Relaxed structures: Fm-3m LiI(100) on Pm-3m KMnF3(100)

2 cells of LiI(100) on 1 of KMnF3(100), with [010] along [011]; the film is strained by −1.6% and −1.6% in the plane and +1.3% along its normal. The learned potential PET-MAD placed the film on the substrate, for up to three pairs of terminations. DFT then relaxed up to 6 Å on each side of the interface, with the rest of the substrate held and the rest of the film rigid, and the same atoms of each slab alone.

The interface (30 F, 14 I, 10 K, 14 Li and 10 Mn atoms), relaxed in r2SCAN+rVV10:
78
Lattice="5.8731 0 0 0 5.8731 0 0 0 53.76" pbc="T T F"
F 5.864 0.002 7.417
F 2.938 2.936 7.419
K 2.943 0.005 7.63
K 0 2.938 7.632
F 1.47 1.468 9.421
F 4.404 1.468 9.424
Mn 2.935 2.936 9.365
F 1.469 4.408 9.418
F 4.406 4.405 9.422
Mn 5.872 5.872 9.364
F 0.002 0 11.355
K 2.934 0.001 11.408
F 2.935 2.936 11.357
K 5.871 2.937 11.41
Mn 0 0 13.331
F 1.468 1.468 13.331
F 4.405 1.468 13.331
Mn 2.937 2.937 13.331
F 1.468 4.405 13.331
F 4.405 4.405 13.331
F 0 0 15.408
K 2.937 0 15.408
K 0 2.937 15.408
F 2.937 2.937 15.408
Mn 0 0 17.484
F 1.468 1.468 17.484
F 4.405 1.468 17.484
Mn 2.937 2.937 17.484
F 1.468 4.405 17.484
F 4.405 4.405 17.484
F 0 0 19.561
K 2.937 0 19.561
K 0 2.937 19.561
F 2.937 2.937 19.561
F 4.421 1.484 21.541
F 1.48 1.45 21.584
Mn 2.937 2.935 21.61
F 1.464 4.394 21.609
F 4.392 4.416 21.584
Mn 0.001 5.87 21.61
K 5.865 2.923 23.489
K 2.987 0.046 23.584
F 5.781 0.018 23.659
F 2.962 2.839 23.661
F 1.693 4.624 25.419
F 1.08 1.803 25.64
F 4.747 4.005 25.642
F 4.293 1.344 25.669
Mn 2.855 2.945 25.725
Mn 0.014 5.784 25.725
Li 5.521 2.575 26.682
I 0.031 0.025 28.49
I 2.966 2.967 28.488
Li 2.958 0.022 28.725
I 2.95 0.012 31.508
I 0.013 2.948 31.54
Li 0.011 0.008 31.574
Li 2.943 2.946 31.575
I 0.011 0.011 34.525
Li 2.948 0.011 34.525
Li 0.011 2.947 34.525
I 2.948 2.947 34.525
Li 0.011 0.011 37.55
I 2.948 0.011 37.55
I 0.011 2.947 37.55
Li 2.948 2.947 37.55
I 0.011 0.011 40.574
Li 2.948 0.011 40.574
Li 0.011 2.947 40.574
I 2.948 2.947 40.574
I 2.957 0.012 43.519
I 0.02 2.949 43.519
Li 0.027 0.02 43.66
Li 2.963 2.956 43.66
Li 2.946 0.014 46.323
Li 0.01 2.95 46.323
I 0.011 0.01 46.612
I 2.947 2.947 46.612

The strained slab of Fm-3m LiI(100) alone (14 I and 14 Li atoms), relaxed in r2SCAN+rVV10:
28
Lattice="5.8731 0 0 0 5.8731 0 0 0 32" pbc="T T F"
I 2.94 2.938 6.933
I 5.871 5.872 6.934
Li 2.931 0.021 7.237
Li 5.872 2.939 7.236
Li 0.004 0.002 9.865
Li 2.936 2.933 9.863
I 2.941 0.001 10.037
I 0.001 2.94 10.038
Li 2.935 0.001 12.981
I 5.871 0.001 12.981
I 2.935 2.938 12.981
Li 5.871 2.938 12.981
I 2.935 0.001 16.006
Li 5.871 0.001 16.006
Li 2.935 2.938 16.006
I 5.871 2.938 16.006
Li 2.935 0.001 19.03
I 5.871 0.001 19.03
I 2.935 2.938 19.03
Li 5.871 2.938 19.03
I 2.943 0.003 21.975
I 0.007 2.94 21.975
Li 0.014 0.01 22.116
Li 2.95 2.947 22.116
Li 2.933 0.004 24.779
Li 5.87 2.941 24.779
I 5.871 0.001 25.067
I 2.934 2.937 25.067

The interface (30 F, 14 I, 10 K, 14 Li and 10 Mn atoms), relaxed in r2SCAN+rVV10:
78
Lattice="5.8731 0 0 0 5.8731 0 0 0 53.76" pbc="T T F"
Mn 5.871 0.001 7.446
F 1.468 1.473 7.395
F 4.406 1.469 7.393
Mn 2.934 2.937 7.446
F 1.464 4.411 7.394
F 4.401 4.406 7.394
K 2.941 0.003 9.334
K 0 2.944 9.336
F 5.87 0 9.405
F 2.935 2.936 9.405
Mn 5.872 -0.001 11.379
F 1.467 1.47 11.375
F 4.403 1.468 11.376
Mn 2.934 2.935 11.379
F 1.468 4.409 11.374
F 4.407 4.403 11.376
F 0 0 13.347
K 2.937 0 13.347
K 0 2.937 13.347
F 2.937 2.937 13.347
Mn 0 0 15.423
F 1.468 1.468 15.423
F 4.405 1.468 15.423
Mn 2.937 2.937 15.423
F 1.468 4.405 15.423
F 4.405 4.405 15.423
F 0 0 17.5
K 2.937 0 17.5
K 0 2.937 17.5
F 2.937 2.937 17.5
Mn 0 0 19.576
F 1.468 1.468 19.576
F 4.405 1.468 19.576
Mn 2.937 2.937 19.576
F 1.468 4.405 19.576
F 4.405 4.405 19.576
K 0.003 2.933 21.546
K 2.938 5.87 21.546
F 2.937 2.932 21.619
F 0.007 5.869 21.619
F 4.41 1.459 23.549
F 4.411 4.396 23.549
F 1.475 1.46 23.554
F 1.472 4.396 23.553
Mn 2.942 2.928 23.683
Mn 0.005 5.865 23.683
K 0.003 2.926 25.287
K 2.943 5.862 25.287
F 2.951 2.932 25.755
F 0.008 5.867 25.755
Li 2.951 2.932 27.721
Li 0.011 5.867 27.72
I 0.019 2.935 28.405
I 2.954 5.872 28.405
I 0.022 0.001 31.326
I 2.954 2.938 31.326
Li 2.96 0.002 31.438
Li 0.017 2.938 31.436
Li 0.021 0.001 34.349
I 2.957 0.001 34.349
I 0.021 2.938 34.349
Li 2.957 2.938 34.349
I 0.021 0.001 37.373
Li 2.957 0.001 37.373
Li 0.021 2.938 37.373
I 2.957 2.938 37.373
Li 0.021 0.001 40.397
I 2.957 0.001 40.397
I 0.021 2.938 40.397
Li 2.957 2.938 40.397
I 0.029 0.003 43.342
I 2.966 2.939 43.342
Li 2.973 0.01 43.483
Li 0.036 2.947 43.483
Li 0.019 0.004 46.147
Li 2.956 2.941 46.147
I 2.957 0 46.435
I 0.02 2.937 46.435
